Relaxed structures from a DFT study of Hf(NEt2)4 adsorbed on amorphous Al2O3 with 7.2 OH per nm²

They can include metastable forms and reference structures, such as a clean host or a free molecule. Learned potentials proposed many of the starting structures, and made any amorphous part.

A slab (Al72C16H68HfN4O122), relaxed in r2SCAN+rVV10 with the first 104 atoms held:
283
Lattice="14.9465 0 0 -0.4733 14.8365 0 0 0 36" pbc="T T F"
H 10.179 3.767 5
H 2.469 11.185 5
H 1.038 0.044 5.199
H 8.275 7.462 5.199
H 3.041 3.541 5.731
H 10.277 10.959 5.731
O 0.355 0.411 5.761
O 10.582 3.503 5.829
O 7.592 7.829 5.761
O 2.872 10.921 5.829
H 12.92 3.476 6.071
H 5.21 10.895 6.071
O 3.419 3.941 6.52
O 10.655 11.36 6.52
H 5.532 0.909 6.611
H 12.769 8.327 6.611
O 12.959 4.206 6.703
H 6.51 6.627 6.696
O 5.249 11.624 6.703
H 13.746 14.045 6.696
O 0.907 3.279 6.923
O 9.609 5.759 6.856
O 8.144 10.697 6.923
O 1.899 13.177 6.856
O 2.869 1.349 7.008
O 5.553 1.782 7.013
O 10.105 8.767 7.008
O 12.79 9.2 7.013
O 9.796 0.95 7.106
Al 0.861 1.464 7.097
Al 9.611 2.621 7.104
O 7.967 3.343 7.13
Al 11.228 4.802 7.081
O 2.086 8.368 7.106
Al 8.097 8.883 7.097
Al 1.901 10.039 7.104
O 0.257 10.761 7.13
Al 3.518 12.22 7.081
O 6.423 5.827 7.281
O 13.659 13.245 7.281
Al 8.091 5.105 7.485
Al 0.382 12.523 7.485
Al 4.02 2.601 7.626
O 11.853 6.381 7.639
Al 11.257 10.019 7.626
O 4.143 13.8 7.639
O 14.057 1.818 7.656
O 6.348 9.236 7.656
Al 2.06 4.405 7.78
Al 10.14 7.227 7.85
Al 9.296 11.824 7.78
Al 2.43 14.646 7.85
Al 14.329 3.701 7.858
Al 6.62 11.12 7.858
O 3.364 5.818 8.201
O 10.601 13.236 8.201
Al 6.812 2.434 8.336
O 10.482 3.667 8.326
Al 14.049 9.853 8.336
O 2.772 11.086 8.326
Al 10.332 0.011 8.432
O 1.192 0.202 8.424
Al 2.622 7.429 8.432
O 8.428 7.62 8.424
O 5.396 3.583 8.509
O 0.506 5.039 8.528
Al 5.085 5.312 8.5
O 12.633 11.001 8.509
O 7.743 12.458 8.528
Al 12.322 12.73 8.5
O 2.82 3.28 8.972
O 10.057 10.698 8.972
Al 12.64 7.015 9.114
Al 4.93 14.433 9.114
O 6.635 0.832 9.174
Al 13.199 1.683 9.16
O 8.344 5.219 9.245
O 13.872 8.251 9.174
Al 5.489 9.102 9.16
O 0.634 12.637 9.245
O 11.574 0.961 9.329
O 3.864 8.38 9.329
O 13.266 3.426 9.36
O 5.556 10.844 9.36
O 3.74 0.205 9.503
O 10.977 7.623 9.503
O 8.234 2.634 9.619
O 0.524 10.053 9.619
Al 7.493 6.851 9.739
O 1.411 7.275 9.674
Al -0.216 14.27 9.739
O 8.648 14.694 9.674
Al 9.451 3.925 9.782
Al 1.741 11.344 9.782
O 5.783 6.028 9.955
O 13.02 13.446 9.955
O 13.334 5.786 10.122
O 5.624 13.205 10.122
Al 0.323 5.853 10.183
Al 7.559 13.271 10.183
O 14.385 0.993 10.252
O 6.675 8.411 10.252
Al 7.978 1.094 10.604
Al 0.268 8.512 10.604
Al 2.662 3.558 10.642
Al 9.9 10.976 10.641
Al 12.51 4.325 10.701
Al 4.8 11.746 10.7
O 10.703 4.468 10.953
O 2.996 11.891 10.95
Al 2.943 0.416 11.088
Al 11.05 0.922 11.082
Al 10.18 7.833 11.089
Al 3.34 8.343 11.083
O 1.131 4.376 11.202
O 8.622 6.934 11.209
O 8.364 11.795 11.193
O 0.917 14.348 11.203
O 4.005 4.337 11.504
O 11.242 11.758 11.501
O 9.549 1.699 11.568
O 2.821 2.104 11.577
O 12.356 2.057 11.649
O 0.147 6.922 11.623
O 1.839 9.122 11.569
O 4.654 9.48 11.645
O 10.059 9.524 11.581
O 7.387 14.337 11.623
Al 5.183 5.748 11.688
Al 12.428 13.168 11.691
O 6.645 1.698 11.768
O 13.88 9.12 11.772
Al 13.945 1.244 11.896
Al 6.24 8.66 11.896
O 3.733 6.928 12.065
O 10.974 14.345 12.068
O 11.387 7.2 12.175
O 3.677 14.613 12.174
O 6.646 4.772 12.324
O 13.886 12.187 12.33
O 12.696 4.545 12.509
O 6.234 7.07 12.538
O 4.992 11.965 12.511
O 13.481 14.489 12.538
Al 7.823 6.29 12.707
Al 0.125 13.716 12.705
Al 5.434 0.788 12.779
Al 6.645 3.112 12.832
Al 10.838 4.873 12.809
Al 12.671 8.205 12.782
Al 13.889 10.529 12.842
Al 3.127 12.308 12.805
O 14.471 2.522 12.948
Al 0.694 3.828 12.887
Al 7.921 11.265 12.873
Al 3.662 3.415 13.047
O 6.779 9.93 12.959
Al 10.905 10.841 13.041
Al 9.485 2.06 13.31
O 9.109 5.166 13.348
Al 0.355 6.873 13.328
Al 1.773 9.479 13.313
O 1.396 12.58 13.343
Al 7.591 14.297 13.328
Al 4.847 10.23 13.439
O 5.062 2.448 13.491
Al 12.558 2.809 13.455
O 10.798 3.179 13.53
O 12.3 9.87 13.504
O 3.089 10.604 13.514
H 8.687 4.249 13.657
H 0.99 11.685 13.672
O 8.08 2.937 13.796
O 2.057 3.085 13.809
O 0.118 5.2 13.807
O 0.361 10.33 13.83
O 9.288 10.538 13.793
O 7.35 12.623 13.812
O 1.374 0.055 13.898
O 9.514 0.338 13.881
O 3.934 5.073 13.905
Al 3.52 6.982 13.943
O 13.639 7.22 13.922
O 8.571 7.467 13.914
O 1.806 7.753 13.878
O 11.192 12.495 13.907
Al 10.759 14.407 13.943
O 5.929 14.643 13.915
Al 13.166 5.444 14.092
Al 5.457 12.874 14.097
O 12.332 1.112 14.171
O 4.619 8.538 14.162
O 11.387 5.77 14.338
O 3.675 13.202 14.335
Al 8.751 9.056 14.648
Al 1.519 1.621 14.711
O 13.1 3.812 14.936
H 4.027 5.006 14.872
Al 9.859 6.518 14.865
H 5.189 8.343 14.916
O 5.394 11.217 14.925
H 11.245 12.431 14.876
Al 2.162 13.973 14.899
H 12.858 0.958 14.967
H 13.903 3.389 15.317
H 6.186 10.826 15.348
O 10.242 8.302 15.389
O 2.901 0.869 15.627
O 0.146 2.128 15.666
O 3.64 6.649 15.687
O 10.848 14.068 15.692
O 7.513 9.558 15.767
H 2.37 9.384 15.992
H 10.825 8.592 16.09
H 3.106 10.97 16.13
O 9.172 5.873 16.299
H 3.455 7.333 16.328
O 1.548 13.175 16.29
H 10.473 14.7 16.304
H 9.217 4.938 16.494
H 2.919 0.776 16.628
H 0.21 1.987 16.613
H -0.277 8.782 16.605
H 7.455 9.107 16.611
H 4.602 12.748 16.639
C 2.693 10.147 16.714
H 0.878 10.991 16.725
H 4.651 9.344 17.041
H 6.17 13.482 17.046
H 1.144 7.844 17.066
C 5.121 13.397 17.347
H 4.677 14.394 17.289
N 1.524 10.678 17.45
H 14.026 12.701 17.398
H 4.544 2.154 17.542
C 0.329 8.457 17.457
C 3.754 9.563 17.624
H 0.616 0.618 17.907
H 1.543 2.13 17.92
H 11.858 13.53 18.044
H 14.658 7.815 18.089
H 3.433 8.638 18.111
Hf 1.833 13.068 18.2
C 0.824 9.658 18.254
N 2.602 0.364 18.435
H 4.022 10.281 18.398
C 1.387 1.175 18.457
C 13.776 12.645 18.465
C 4.199 2.305 18.569
H 3.429 3.08 18.552
H 13.357 11.636 18.62
H -0.014 10.162 18.734
C 5.005 12.808 18.743
H 13.054 14.683 18.653
H 5.564 11.856 18.782
C 12.676 13.663 18.754
H 1.495 9.34 19.056
N 3.623 12.592 19.103
H 4.519 0.29 19.232
C 3.694 0.999 19.178
H 5.036 2.696 19.151
N 0.065 12.833 19.22
H 5.51 13.476 19.46
H 14.801 1.996 19.745
C 0.834 1.519 19.838
H 12.273 13.553 19.763
H 3.404 1.186 20.223
H 0.721 0.618 20.44
H 1.485 2.213 20.372
C 3.45 11.966 20.404
H 4.049 11.041 20.466
H 2.404 11.63 20.495
C -0.095 12.833 20.664
H 13.48 11.153 20.855
H 14.125 13.596 20.976
H 0.233 10.72 21.065
H 0.856 13.143 21.115
C 14.433 11.492 21.266
C 3.78 12.857 21.601
H 4.831 13.148 21.602
H 3.181 13.769 21.577
H 14.313 11.578 22.348
H 3.579 12.334 22.539

A slab (Al72C16H68HfN4O122), relaxed in r2SCAN+rVV10 with the first 104 atoms held:
283
Lattice="14.9465 0 0 -0.4733 14.8365 0 0 0 36" pbc="T T F"
H 10.179 3.767 5
H 2.469 11.185 5
H 1.038 0.044 5.199
H 8.275 7.462 5.199
H 3.041 3.541 5.731
H 10.277 10.959 5.731
O 0.355 0.411 5.761
O 10.582 3.503 5.829
O 7.592 7.829 5.761
O 2.872 10.921 5.829
H 12.92 3.476 6.071
H 5.21 10.895 6.071
O 3.419 3.941 6.52
O 10.655 11.36 6.52
H 5.532 0.909 6.611
H 12.769 8.327 6.611
O 12.959 4.206 6.703
H 6.51 6.627 6.696
O 5.249 11.624 6.703
H 13.746 14.045 6.696
O 0.907 3.279 6.923
O 9.609 5.759 6.856
O 8.144 10.697 6.923
O 1.899 13.177 6.856
O 2.869 1.349 7.008
O 5.553 1.782 7.013
O 10.105 8.767 7.008
O 12.79 9.2 7.013
O 9.796 0.95 7.106
Al 0.861 1.464 7.097
Al 9.611 2.621 7.104
O 7.967 3.343 7.13
Al 11.228 4.802 7.081
O 2.086 8.368 7.106
Al 8.097 8.883 7.097
Al 1.901 10.039 7.104
O 0.257 10.761 7.13
Al 3.518 12.22 7.081
O 6.423 5.827 7.281
O 13.659 13.245 7.281
Al 8.091 5.105 7.485
Al 0.382 12.523 7.485
Al 4.02 2.601 7.626
O 11.853 6.381 7.639
Al 11.257 10.019 7.626
O 4.143 13.8 7.639
O 14.057 1.818 7.656
O 6.348 9.236 7.656
Al 2.06 4.405 7.78
Al 10.14 7.227 7.85
Al 9.296 11.824 7.78
Al 2.43 14.646 7.85
Al 14.329 3.701 7.858
Al 6.62 11.12 7.858
O 3.364 5.818 8.201
O 10.601 13.236 8.201
Al 6.812 2.434 8.336
O 10.482 3.667 8.326
Al 14.049 9.853 8.336
O 2.772 11.086 8.326
Al 10.332 0.011 8.432
O 1.192 0.202 8.424
Al 2.622 7.429 8.432
O 8.428 7.62 8.424
O 5.396 3.583 8.509
O 0.506 5.039 8.528
Al 5.085 5.312 8.5
O 12.633 11.001 8.509
O 7.743 12.458 8.528
Al 12.322 12.73 8.5
O 2.82 3.28 8.972
O 10.057 10.698 8.972
Al 12.64 7.015 9.114
Al 4.93 14.433 9.114
O 6.635 0.832 9.174
Al 13.199 1.683 9.16
O 8.344 5.219 9.245
O 13.872 8.251 9.174
Al 5.489 9.102 9.16
O 0.634 12.637 9.245
O 11.574 0.961 9.329
O 3.864 8.38 9.329
O 13.266 3.426 9.36
O 5.556 10.844 9.36
O 3.74 0.205 9.503
O 10.977 7.623 9.503
O 8.234 2.634 9.619
O 0.524 10.053 9.619
Al 7.493 6.851 9.739
O 1.411 7.275 9.674
Al -0.216 14.27 9.739
O 8.648 14.694 9.674
Al 9.451 3.925 9.782
Al 1.741 11.344 9.782
O 5.783 6.028 9.955
O 13.02 13.446 9.955
O 13.334 5.786 10.122
O 5.624 13.205 10.122
Al 0.323 5.853 10.183
Al 7.559 13.271 10.183
O 14.385 0.993 10.252
O 6.675 8.411 10.252
Al 7.978 1.094 10.604
Al 0.268 8.512 10.604
Al 2.663 3.555 10.643
Al 12.508 4.334 10.694
Al 9.878 10.919 10.673
Al 4.812 11.747 10.696
O 10.702 4.454 10.963
O 3.007 11.879 10.952
Al 2.944 0.413 11.087
Al 11.046 0.924 11.071
Al 10.105 7.817 11.059
Al 3.36 8.344 11.09
O 1.124 4.375 11.196
O 8.6 6.833 11.206
O 8.373 11.858 11.18
O 0.911 14.364 11.219
O 9.621 9.419 11.432
O 4.002 4.341 11.507
O 9.549 1.71 11.558
O 2.826 2.101 11.581
O 0.142 6.926 11.616
O 1.856 9.125 11.569
O 11.227 11.695 11.575
O 7.364 14.355 11.612
O 12.363 2.035 11.681
Al 5.183 5.761 11.686
O 4.686 9.448 11.685
Al 12.404 13.175 11.723
O 6.623 1.698 11.763
O 13.886 9.133 11.796
Al 13.965 1.245 11.892
Al 6.305 8.666 11.9
O 10.955 14.354 12.042
O 3.717 6.918 12.07
O 11.343 7.32 12.187
O 3.663 14.601 12.189
O 6.623 4.767 12.345
O 13.912 12.213 12.314
O 12.691 4.522 12.504
O 6.23 7.074 12.535
O 5.017 11.941 12.504
O 13.474 14.504 12.548
Al 7.806 6.269 12.713
Al 0.115 13.718 12.717
Al 5.43 0.773 12.783
Al 6.633 3.105 12.828
Al 10.815 4.814 12.816
Al 12.625 8.286 12.813
Al 13.916 10.562 12.831
Al 7.984 11.255 12.83
Al 3.158 12.29 12.801
Al 0.679 3.852 12.876
O 14.485 2.513 12.969
Al 3.672 3.431 13.046
O 6.832 9.928 12.975
Al 9.474 2.045 13.293
Al 0.315 6.903 13.32
Al 1.79 9.486 13.311
Al 11.039 11.181 13.305
O 1.435 12.609 13.347
Al 7.587 14.278 13.304
O 9.098 5.144 13.365
O 5.056 2.44 13.509
Al 12.564 2.783 13.456
O 12.326 9.973 13.54
Al 4.866 10.196 13.455
O 3.11 10.602 13.536
O 10.797 3.146 13.553
H 8.672 4.236 13.679
H 1.016 11.693 13.669
O 8.07 2.915 13.787
O 2.053 3.127 13.787
O 0.091 5.221 13.797
O 0.399 10.386 13.805
O 9.397 10.617 13.769
O 7.379 12.605 13.794
O 9.501 0.327 13.858
O 3.947 5.082 13.922
Al 3.491 6.98 13.931
O 13.599 7.24 13.913
O 8.566 7.459 13.908
O 1.772 7.763 13.882
Al 10.773 14.388 13.938
O 5.936 14.623 13.916
O 1.321 0.034 13.976
O 11.369 12.731 14.02
Al 13.151 5.449 14.066
Al 5.493 12.833 14.084
O 12.303 1.085 14.231
O 4.587 8.51 14.192
O 11.38 5.739 14.303
O 3.727 13.162 14.338
Al 8.852 9.082 14.547
Al 1.549 1.646 14.663
Al 9.868 6.52 14.827
Al 2.204 13.929 14.842
O 13.108 3.797 14.936
H 3.969 5.034 14.895
O 5.441 11.187 14.942
H 4.777 8.435 15.136
H 12.495 1.112 15.175
O 3.064 0.88 15.345
H 13.925 3.432 15.334
O 10.346 8.292 15.254
H 6.27 10.802 15.299
H 13.405 14.223 15.405
O 3.554 6.7 15.704
O 7.71 9.626 15.75
O 0.383 2.235 15.81
H 11.598 12.57 15.824
H 10.128 0.185 15.854
H 3.744 1.205 15.934
H 10.957 8.595 15.924
O 10.418 14.429 15.858
H 12.075 10.377 16.078
H 13.83 11.904 16.103
H 7.691 2.715 16.236
H 2.865 7.076 16.249
H 10.046 1.92 16.326
O 9.214 5.891 16.288
O 1.64 13.178 16.293
H 7.71 0.957 16.354
H 7.429 8.964 16.385
C 13.645 14.018 16.45
H 2.067 12.353 16.526
H 0.155 1.69 16.564
H 9.423 4.999 16.562
H -0.235 14.178 16.591
H 10.473 10.796 16.72
N 11.871 12.336 16.794
H 8.661 12.48 16.778
C 13.333 12.581 16.813
C 7.958 1.881 16.885
C 11.549 10.893 16.896
H 13.096 14.712 17.098
C 9.443 1.924 17.244
H 6.222 12.383 17.199
H 9.669 2.901 17.698
H 8.241 11.083 17.709
H 7.337 1.928 17.783
C 8.298 12.175 17.777
H 13.721 12.345 17.803
H 6.921 13.844 17.932
C 6.899 12.754 17.973
Hf 10.541 13.946 17.961
N 9.88 0.849 18.117
H 11.614 9.195 18.212
C 11.908 10.248 18.219
H 12.98 10.285 18.416
N 9.284 12.59 18.773
H 6.478 12.459 18.936
H 11.375 10.729 19.038
H 12.182 1.677 19.153
H -0.386 13.698 19.162
H 8.189 0.588 19.389
C 9.24 0.914 19.438
N 11.918 14.471 19.38
H 13.831 1.179 19.502
H 8.639 3.006 19.637
H 12.351 12.463 19.699
C 12.776 0.988 19.758
H 7.736 10.469 19.87
H 9.459 10.12 20
H 9.738 0.187 20.09
C 9.292 2.279 20.122
H 10.306 2.684 20.125
C 8.978 12.238 20.149
C 12.619 13.432 20.131
C 14.143 13.558 20.16
C 8.659 10.762 20.372
H 8.135 12.836 20.529
H -0.363 12.656 20.591
H 9.842 12.518 20.76
H 14.463 14.402 20.773
C 12.569 1.308 21.237
H 8.962 2.183 21.159
H 12.258 13.395 21.171
H 12.772 2.364 21.428
H 8.531 10.565 21.438
H 11.54 1.099 21.537
H 13.231 0.725 21.878

The free adsorbate (C16H40HfN4), relaxed in r2SCAN+rVV10:
61
C16H40HfN4
Hf -0.137 -0.199 -0.178
C -2.32 3.31 -0.879
C -1.607 2.216 -1.67
N -0.464 1.641 -0.984
C 0.637 2.56 -0.719
C 1.263 3.178 -1.966
H -2.624 2.936 0.101
H -1.681 4.181 -0.724
H -3.211 3.648 -1.412
H -2.313 1.406 -1.872
H -1.317 2.612 -2.654
H 0.33 3.365 -0.035
H 1.417 2.002 -0.175
H 1.553 2.402 -2.677
H 0.569 3.853 -2.468
H 2.152 3.755 -1.703
C 0.804 1.519 3.559
C -0.362 1.223 2.621
N -0.215 0.002 1.846
C -0.174 -1.234 2.616
C -1.392 -1.479 3.502
H 0.639 2.46 4.088
H 1.738 1.601 2.998
H 0.929 0.737 4.309
H -1.295 1.208 3.204
H -0.468 2.051 1.913
H 0.738 -1.291 3.23
H -0.097 -2.068 1.903
H -2.31 -1.415 2.915
H -1.456 -0.749 4.311
H -1.339 -2.47 3.957
C -3.925 -0.939 -1.389
C -2.867 -1.037 -0.293
N -1.573 -1.547 -0.732
C -1.637 -2.913 -1.205
C -0.271 -3.479 -1.546
H -3.537 -0.4 -2.256
H -4.24 -1.928 -1.724
H -4.811 -0.417 -1.021
H -3.265 -1.654 0.531
H -2.721 -0.032 0.141
H -2.276 -2.985 -2.097
H -2.118 -3.548 -0.44
H 0.387 -3.483 -0.675
H -0.366 -4.503 -1.911
H 0.212 -2.883 -2.322
C 3.511 0.126 -2.097
C 2.225 -0.69 -1.994
N 1.723 -0.895 -0.644
C 2.607 -1.66 0.225
C 3.43 -0.81 1.189
H 3.397 1.096 -1.609
H 3.775 0.294 -3.144
H 4.346 -0.395 -1.625
H 1.441 -0.188 -2.578
H 2.388 -1.664 -2.486
H 3.272 -2.284 -0.389
H 2.014 -2.365 0.822
H 4.058 -1.44 1.826
H 2.761 -0.234 1.83
H 4.073 -0.108 0.657
